Relaxed structures from a DFT study of Ta(NMe2)5 adsorbed on amorphous Si3N4 with 4.3 NH2 and 4.3 NH per nm²

They can include metastable forms and reference structures, such as a clean host or a free molecule. Learned potentials proposed many of the starting structures, and made any amorphous part.

A slab (C10H58N51Si31Ta), relaxed in r2SCAN+rVV10 with the first 39 atoms held:
151
Lattice="10.7284 0 0 0.5929 10.8538 0 0 0 33" pbc="T T F"
H 2.188 4.547 5
H 5.754 2.33 5.18
H 10.494 4.261 5.169
H 3.997 7.335 5.398
H 6.981 8.052 5.417
H 3.483 2.948 5.589
H 6.258 10.457 5.727
H 5.228 4.859 5.786
Si 1.007 4.577 5.898
H 1.956 8.568 6.009
H 10.335 1.802 6.179
N 3.734 6.919 6.282
Si 5.192 1.868 6.478
N 3.711 2.662 6.536
N 8.811 6.255 6.483
H 2.967 10.382 6.474
N 5.474 0.144 6.553
H 8.732 0.884 6.606
H 11.187 8.916 6.608
N 0.959 6.191 6.706
Si 7.428 7.49 6.714
N 8.138 0.096 6.828
Si 4.791 5.75 6.882
Si 2.231 7.385 6.867
N 10.335 8.554 7.019
N 1.193 3.546 7.276
Si 10.277 6.88 7.401
N 3.258 10.443 7.433
Si 10.619 2.415 7.501
N 6.178 6.616 7.522
Si 6.697 0.455 7.707
N 6.376 2.136 7.84
Si 2.889 3.427 7.774
Si 9.291 9.658 7.783
Si 8.696 4.95 7.914
N 7.897 8.588 7.904
N 9.094 3.269 7.985
N 3.942 4.813 8.137
N 2.371 7.853 8.543
Si 2.26 0.796 8.615
N 0.538 1.137 8.561
Si 3.483 9.261 8.628
Si 7.497 3.028 8.839
N 9.802 5.96 8.789
N 7.275 4.74 8.895
N 3.074 2.262 8.998
N 4.978 8.627 8.996
Si 6.637 8.917 9.035
Si 6.421 6.199 9.214
N 7.099 10.53 9.341
N 9.643 10.522 9.316
Si 3.914 5.098 9.824
N 3.425 10.559 9.806
Si 10.524 0.267 9.898
Si 1.963 7.07 10.101
N 7.031 7.59 10.093
N 5.01 6.284 10.248
N 2.289 5.347 10.268
N 7.79 2.458 10.46
Si 10.043 5.745 10.454
Si 8.421 10.34 10.509
Si 3.65 2.45 10.624
N 4.627 3.794 10.599
Si 4.702 7.946 10.611
N 0.963 9.681 10.609
N 10.529 4.112 10.831
N 11.111 7.059 10.758
N 3.036 7.996 11.14
N 4.74 1.27 11.238
N 10.48 1.352 11.271
Si 9.437 2.772 11.276
Si 4.379 10.707 11.257
Si 1.467 4.262 11.4
Si 10.631 8.578 11.422
N 8.952 8.861 11.369
Si 6.448 1.778 11.543
H 5.078 4.022 11.48
N 8.749 6.04 11.534
Si 7.907 7.508 11.54
N 2.221 2.693 11.586
N 5.266 9.28 11.585
Si 2.143 9.366 11.836
N 7.379 0.389 11.899
Si 1.268 1.394 12.229
H 8.541 5.306 12.203
N 2.946 10.828 12.314
H 5.79 9.151 12.445
H 7.802 10.648 12.699
N 6.19 2.877 12.829
N 9.008 3.194 12.909
N 0.857 8.818 12.874
N 1.609 4.977 12.959
H 6.159 6.969 13.006
N 6.966 7.586 13.003
H 1.292 5.928 13.079
H 6.919 3.473 13.189
H 8.575 2.434 13.425
H 5.387 2.779 13.428
H 9.848 3.448 13.42
H 0.952 8.163 13.636
N 0.786 1.808 13.842
H 1.378 4.403 13.758
H 7.499 7.347 13.836
H 4.104 6.461 13.859
H 4.293 8.229 13.946
H 4.663 0.366 14.021
H 10.729 1.262 14.177
H 9.18 10.08 14.367
H 1.542 1.692 14.507
C 4 7.344 14.512
H 9.098 8.326 14.528
H 7.905 5.1 14.623
H 6.297 0.121 14.68
H 2.923 7.419 14.733
C 5.249 0.247 14.944
H 6.185 5.454 14.89
H 3.382 10.231 15.001
C 9.165 9.253 15.096
C 7.153 5.371 15.38
H 5.151 1.194 15.502
H 10.148 9.266 15.593
N 4.769 7.233 15.728
N 5.365 9.977 15.723
H 9.585 6.265 15.768
C 3.934 10.142 15.947
H 4.25 5.185 15.969
H 7.108 4.528 16.088
N 7.504 6.609 16.055
N 8.094 9.373 16.056
H 7.834 0.609 16.264
Ta 6.374 8.314 16.347
H 3.153 0.21 16.521
C 4.285 6.128 16.535
H 3.528 9.303 16.513
C 8.859 6.475 16.57
H 3.262 6.327 16.89
C 8.31 10.553 16.875
H 9.17 7.38 17.091
H 8.92 5.632 17.275
H 4.92 5.968 17.409
H 9.228 10.448 17.473
H 7.478 10.723 17.559
N 6.141 8.369 18.311
H 5.154 10.224 18.364
H 7.087 6.524 18.665
C 5.49 9.441 19.042
C 6.614 7.336 19.216
H 4.619 9.066 19.597
H 5.782 6.918 19.801
H 6.177 9.889 19.774
H 7.346 7.742 19.928

A slab (C10H58N51Si31Ta), relaxed in r2SCAN+rVV10 with the first 39 atoms held:
151
Lattice="10.7284 0 0 0.5929 10.8538 0 0 0 33" pbc="T T F"
H 2.188 4.547 5
H 5.754 2.33 5.18
H 10.494 4.261 5.169
H 3.997 7.335 5.398
H 6.981 8.052 5.417
H 3.483 2.948 5.589
H 6.258 10.457 5.727
H 5.228 4.859 5.786
Si 1.007 4.577 5.898
H 1.956 8.568 6.009
H 10.335 1.802 6.179
N 3.734 6.919 6.282
Si 5.192 1.868 6.478
N 3.711 2.662 6.536
N 8.811 6.255 6.483
H 2.967 10.382 6.474
N 5.474 0.144 6.553
H 8.732 0.884 6.606
H 11.187 8.916 6.608
N 0.959 6.191 6.706
Si 7.428 7.49 6.714
N 8.138 0.096 6.828
Si 4.791 5.75 6.882
Si 2.231 7.385 6.867
N 10.335 8.554 7.019
N 1.193 3.546 7.276
Si 10.277 6.88 7.401
N 3.258 10.443 7.433
Si 10.619 2.415 7.501
N 6.178 6.616 7.522
Si 6.697 0.455 7.707
N 6.376 2.136 7.84
Si 2.889 3.427 7.774
Si 9.291 9.658 7.783
Si 8.696 4.95 7.914
N 7.897 8.588 7.904
N 9.094 3.269 7.985
N 3.942 4.813 8.137
N 2.371 7.853 8.543
Si 2.26 0.796 8.615
N 0.538 1.137 8.561
Si 3.483 9.261 8.628
Si 7.496 3.028 8.839
N 9.802 5.961 8.789
N 7.275 4.741 8.896
N 3.074 2.262 8.998
N 4.978 8.627 8.995
Si 6.637 8.918 9.035
Si 6.42 6.198 9.214
N 7.099 10.531 9.341
N 9.643 10.522 9.315
Si 3.914 5.098 9.824
N 3.424 10.559 9.805
Si 10.524 0.266 9.897
Si 1.963 7.07 10.101
N 7.028 7.59 10.093
N 5.009 6.284 10.247
N 2.289 5.347 10.269
N 7.788 2.458 10.46
Si 10.043 5.745 10.453
Si 8.421 10.339 10.508
Si 3.65 2.449 10.623
N 4.628 3.794 10.599
Si 4.703 7.946 10.609
N 0.963 9.68 10.608
N 10.528 4.111 10.829
N 11.111 7.058 10.759
N 3.036 7.997 11.138
N 4.74 1.27 11.238
N 10.48 1.351 11.27
Si 9.436 2.77 11.275
Si 4.378 10.706 11.255
Si 1.465 4.261 11.399
Si 10.63 8.577 11.421
N 8.951 8.86 11.367
Si 6.448 1.776 11.543
H 5.079 4.022 11.48
N 8.749 6.041 11.535
Si 7.907 7.508 11.539
N 2.22 2.692 11.585
N 5.266 9.28 11.584
Si 2.142 9.365 11.835
N 7.38 0.387 11.899
Si 1.268 1.394 12.229
H 8.535 5.304 12.198
N 2.945 10.828 12.312
H 5.796 9.155 12.439
H 7.813 10.65 12.704
N 6.189 2.873 12.831
N 9.008 3.193 12.908
N 0.854 8.82 12.873
N 1.602 4.972 12.96
H 6.152 6.976 13
N 6.965 7.585 13.002
H 1.278 5.92 13.085
H 6.92 3.463 13.195
H 8.577 2.432 13.424
H 5.389 2.768 13.433
H 9.848 3.449 13.418
H 0.947 8.167 13.637
H 4.086 6.485 13.721
N 0.787 1.81 13.841
H 1.376 4.391 13.756
H 7.5 7.329 13.828
H 4.277 8.248 13.883
H 4.634 0.334 14.019
H 10.731 1.263 14.178
C 3.975 7.342 14.408
H 9.149 9.947 14.374
H 1.544 1.695 14.506
H 7.913 5.066 14.618
H 2.895 7.408 14.615
H 9.094 8.2 14.616
H 6.264 0.066 14.678
H 6.181 5.406 14.813
C 5.217 0.2 14.942
H 3.344 10.203 14.979
C 9.132 9.155 15.14
C 7.125 5.315 15.346
H 5.127 1.142 15.508
N 4.723 7.179 15.63
H 10.104 9.208 15.655
N 5.322 9.927 15.708
H 4.182 5.129 15.775
H 9.529 6.191 15.895
C 3.891 10.094 15.926
H 7.053 4.455 16.031
N 7.437 6.538 16.065
N 8.04 9.297 16.072
H 7.801 0.531 16.267
Ta 6.307 8.247 16.322
C 4.216 6.047 16.382
H 3.109 0.151 16.517
H 3.478 9.246 16.475
H 3.188 6.24 16.726
C 8.76 6.396 16.656
C 8.246 10.483 16.884
H 9.042 7.296 17.2
H 4.834 5.844 17.259
H 8.779 5.548 17.357
H 9.143 10.372 17.512
H 7.394 10.671 17.538
N 6.013 8.278 18.279
H 5.105 10.173 18.337
H 6.859 6.386 18.631
C 5.386 9.365 19.009
C 6.396 7.204 19.179
H 4.482 9.018 19.53
H 5.519 6.811 19.713
H 6.068 9.769 19.771
H 7.108 7.561 19.935

A slab (C10H58N51Si31Ta), relaxed in r2SCAN+rVV10 with the first 39 atoms held:
151
Lattice="10.7284 0 0 0.5929 10.8538 0 0 0 33" pbc="T T F"
H 2.188 4.547 5
H 5.754 2.33 5.18
H 10.494 4.261 5.169
H 3.997 7.335 5.398
H 6.981 8.052 5.417
H 3.483 2.948 5.589
H 6.258 10.457 5.727
H 5.228 4.859 5.786
Si 1.007 4.577 5.898
H 1.956 8.568 6.009
H 10.335 1.802 6.179
N 3.734 6.919 6.282
Si 5.192 1.868 6.478
N 3.711 2.662 6.536
N 8.811 6.255 6.483
H 2.967 10.382 6.474
N 5.474 0.144 6.553
H 8.732 0.884 6.606
H 11.187 8.916 6.608
N 0.959 6.191 6.706
Si 7.428 7.49 6.714
N 8.138 0.096 6.828
Si 4.791 5.75 6.882
Si 2.231 7.385 6.867
N 10.335 8.554 7.019
N 1.193 3.546 7.276
Si 10.277 6.88 7.401
N 3.258 10.443 7.433
Si 10.619 2.415 7.501
N 6.178 6.616 7.522
Si 6.697 0.455 7.707
N 6.376 2.136 7.84
Si 2.889 3.427 7.774
Si 9.291 9.658 7.783
Si 8.696 4.95 7.914
N 7.897 8.588 7.904
N 9.094 3.269 7.985
N 3.942 4.813 8.137
N 2.371 7.853 8.543
Si 2.26 0.796 8.615
N 0.538 1.137 8.561
Si 3.483 9.261 8.628
Si 7.496 3.028 8.839
N 9.802 5.961 8.789
N 7.275 4.741 8.896
N 3.074 2.262 8.998
N 4.978 8.627 8.995
Si 6.636 8.918 9.034
Si 6.42 6.198 9.214
N 7.099 10.53 9.341
N 9.642 10.522 9.315
Si 3.914 5.097 9.824
N 3.424 10.559 9.805
Si 10.524 0.266 9.897
Si 1.963 7.07 10.101
N 7.028 7.59 10.094
N 5.009 6.283 10.247
N 2.289 5.347 10.269
N 7.788 2.458 10.46
Si 10.042 5.745 10.453
Si 8.421 10.339 10.508
Si 3.649 2.449 10.624
N 4.627 3.794 10.6
Si 4.703 7.945 10.61
N 0.962 9.679 10.607
N 10.527 4.111 10.828
N 11.111 7.058 10.759
N 3.036 7.997 11.138
N 4.739 1.27 11.238
N 10.48 1.351 11.27
Si 9.437 2.77 11.275
Si 4.378 10.706 11.255
Si 1.465 4.261 11.399
Si 10.63 8.577 11.422
N 8.951 8.86 11.367
Si 6.447 1.776 11.544
H 5.077 4.022 11.481
N 8.749 6.04 11.535
Si 7.907 7.508 11.539
N 2.22 2.692 11.586
N 5.266 9.28 11.584
Si 2.142 9.365 11.835
N 7.379 0.387 11.899
Si 1.267 1.393 12.229
H 8.534 5.304 12.199
N 2.945 10.828 12.312
H 5.795 9.155 12.441
H 7.808 10.648 12.701
N 6.189 2.872 12.832
N 9.008 3.192 12.908
N 0.855 8.821 12.873
N 1.6 4.971 12.96
H 6.155 6.974 13.004
N 6.966 7.586 13.003
H 1.269 5.916 13.087
H 6.919 3.464 13.197
H 8.579 2.43 13.424
H 5.387 2.77 13.432
H 9.848 3.45 13.419
H 0.949 8.168 13.638
H 4.099 6.449 13.721
N 0.786 1.805 13.842
H 1.38 4.387 13.755
H 7.503 7.334 13.829
H 4.269 8.216 13.881
H 4.564 0.324 14.016
H 10.726 1.261 14.175
C 3.979 7.306 14.406
H 9.138 9.97 14.364
H 1.541 1.683 14.507
H 7.959 5.09 14.631
H 2.898 7.358 14.614
H 9.085 8.223 14.611
H 6.206 0.067 14.653
H 6.221 5.399 14.82
C 5.161 0.192 14.93
H 3.3 10.156 14.98
C 9.116 9.179 15.132
C 7.164 5.325 15.357
H 5.072 1.131 15.502
N 4.731 7.154 15.627
H 10.082 9.235 15.656
N 5.285 9.912 15.699
H 4.22 5.097 15.777
H 9.549 6.237 15.924
C 3.853 10.058 15.925
H 7.104 4.463 16.04
N 7.45 6.553 16.077
N 8.015 9.322 16.054
H 7.752 0.562 16.226
Ta 6.298 8.25 16.316
C 4.242 6.016 16.382
H 3.06 0.115 16.513
H 3.456 9.206 16.478
H 3.212 6.195 16.727
C 8.77 6.435 16.678
C 8.204 10.52 16.852
H 9.036 7.343 17.218
H 4.864 5.824 17.258
H 8.798 5.592 17.384
H 9.099 10.426 17.486
H 7.347 10.706 17.501
N 6.008 8.293 18.274
H 5.089 10.183 18.322
H 6.861 6.406 18.638
C 5.377 9.381 18.998
C 6.399 7.229 19.181
H 4.477 9.033 19.525
H 5.527 6.839 19.725
H 6.06 9.794 19.755
H 7.115 7.595 19.93

A slab (C10H58N51Si31Ta), relaxed in r2SCAN+rVV10 with the first 39 atoms held:
151
Lattice="10.7284 0 0 0.5929 10.8538 0 0 0 33" pbc="T T F"
H 2.188 4.547 5
H 5.754 2.33 5.18
H 10.494 4.261 5.169
H 3.997 7.335 5.398
H 6.981 8.052 5.417
H 3.483 2.948 5.589
H 6.258 10.457 5.727
H 5.228 4.859 5.786
Si 1.007 4.577 5.898
H 1.956 8.568 6.009
H 10.335 1.802 6.179
N 3.734 6.919 6.282
Si 5.192 1.868 6.478
N 3.711 2.662 6.536
N 8.811 6.255 6.483
H 2.967 10.382 6.474
N 5.474 0.144 6.553
H 8.732 0.884 6.606
H 11.187 8.916 6.608
N 0.959 6.191 6.706
Si 7.428 7.49 6.714
N 8.138 0.096 6.828
Si 4.791 5.75 6.882
Si 2.231 7.385 6.867
N 10.335 8.554 7.019
N 1.193 3.546 7.276
Si 10.277 6.88 7.401
N 3.258 10.443 7.433
Si 10.619 2.415 7.501
N 6.178 6.616 7.522
Si 6.697 0.455 7.707
N 6.376 2.136 7.84
Si 2.889 3.427 7.774
Si 9.291 9.658 7.783
Si 8.696 4.95 7.914
N 7.897 8.588 7.904
N 9.094 3.269 7.985
N 3.942 4.813 8.137
N 2.371 7.853 8.543
Si 2.255 0.798 8.611
N 0.535 1.14 8.563
Si 3.472 9.263 8.638
Si 7.495 3.03 8.846
N 9.789 5.978 8.787
N 7.279 4.748 8.903
N 3.075 2.263 8.997
N 4.974 8.64 8.986
Si 6.624 8.93 9.007
Si 6.41 6.203 9.217
N 7.103 10.532 9.34
N 9.654 10.52 9.306
Si 3.922 5.079 9.827
N 3.396 10.566 9.809
Si 10.534 0.261 9.905
Si 1.995 7.07 10.116
N 6.951 7.637 10.133
N 5.001 6.274 10.233
N 2.307 5.337 10.3
Si 10.036 5.752 10.443
N 7.782 2.45 10.466
Si 8.436 10.3 10.487
Si 3.645 2.443 10.624
N 4.644 3.775 10.604
Si 4.777 7.949 10.622
N 0.955 9.662 10.612
N 10.506 4.111 10.78
N 0.404 7.035 10.768
N 3.077 8.015 11.138
N 4.72 1.248 11.237
N 10.485 1.347 11.28
Si 9.442 2.759 11.266
N 8.959 8.822 11.322
Si 4.324 10.703 11.276
Si 1.422 4.239 11.376
Si 10.634 8.552 11.42
Si 6.435 1.74 11.538
H 5.09 4.005 11.488
N 8.741 6.036 11.531
N 2.211 2.702 11.578
Si 7.891 7.496 11.566
N 5.224 9.286 11.682
Si 2.131 9.347 11.844
H 6.187 9.579 11.822
N 7.286 0.285 11.863
H 8.45 5.255 12.107
Si 1.284 1.4 12.283
N 2.908 10.812 12.326
N 6.227 2.816 12.847
H 8.129 10.797 12.777
N 9.065 3.227 12.9
N 0.847 8.791 12.877
N 1.276 4.824 13.009
N 7.016 7.49 13.034
H 0.935 5.776 13.091
H 7.019 3.333 13.203
H 6.173 8.03 13.161
H 9.843 3.757 13.287
H 8.856 2.467 13.536
H 5.509 2.628 13.53
H 4.238 6.293 13.538
H 6.968 6.622 13.546
H 2.118 4.738 13.566
H 0.941 8.135 13.639
N 0.998 1.739 13.928
H 4.279 8.033 13.869
H 4.719 0.012 14.033
H 0.677 2.645 14.229
C 4.031 7.064 14.302
H 0.695 0.993 14.536
H 2.941 7.044 14.472
H 9.223 9.503 14.578
H 8.118 4.981 14.71
H 6.921 10.523 14.706
H 6.346 5.12 14.791
H 9.004 7.766 14.789
H 3.392 9.923 14.929
C 5.878 10.705 14.96
C 9.125 8.704 15.331
C 7.253 5.05 15.39
H 5.225 0.788 15.538
H 4.285 4.757 15.503
N 4.749 6.834 15.53
N 5.34 9.59 15.712
H 7.218 4.095 15.94
H 10.078 8.681 15.884
C 3.905 9.782 15.889
C 4.25 5.633 16.172
N 8.014 8.928 16.224
N 7.373 6.18 16.281
H 7.829 0.154 16.36
H 9.483 5.96 16.387
Ta 6.265 7.905 16.394
H 3.462 8.932 16.41
H 3.199 5.762 16.472
H 3.714 10.689 16.483
C 8.604 6.051 17.043
C 8.228 10.132 17
H 4.829 5.387 17.064
H 7.361 10.364 17.621
H 8.578 5.147 17.669
H 8.754 6.913 17.692
H 9.101 10.019 17.662
N 5.82 7.964 18.324
H 5.095 9.938 18.319
H 6.454 6.003 18.741
C 5.237 9.106 19.006
C 6.005 6.857 19.245
H 4.262 8.848 19.442
H 5.045 6.54 19.676
H 5.886 9.441 19.828
H 6.658 7.148 20.08
